Relaxed surfaces of ZrTe2 (P63mc)

Miller indices refer to the conventional cell with roughly a = 4.0 Å, c = 13.8 Å. A slab's termination, or an adsorbate's site, needn't be the most stable one. Unless it was free, the lattice is the bulk crystal's, which may come from another functional.

A (0001) slab (4 Te and 2 Zr atoms), relaxed in r2SCAN+rVV10 with the first 2 atoms held:
6
Lattice="3.9905 0 0 -1.9952 3.4559 0 0 0 25.421" pbc="T T F"
Te 0 0 11.041
Te 1.995 1.152 14.379
Te 0 2.304 7.497
Zr 1.995 1.152 9.267
Zr 0 2.304 16.148
Te 0 0 17.922
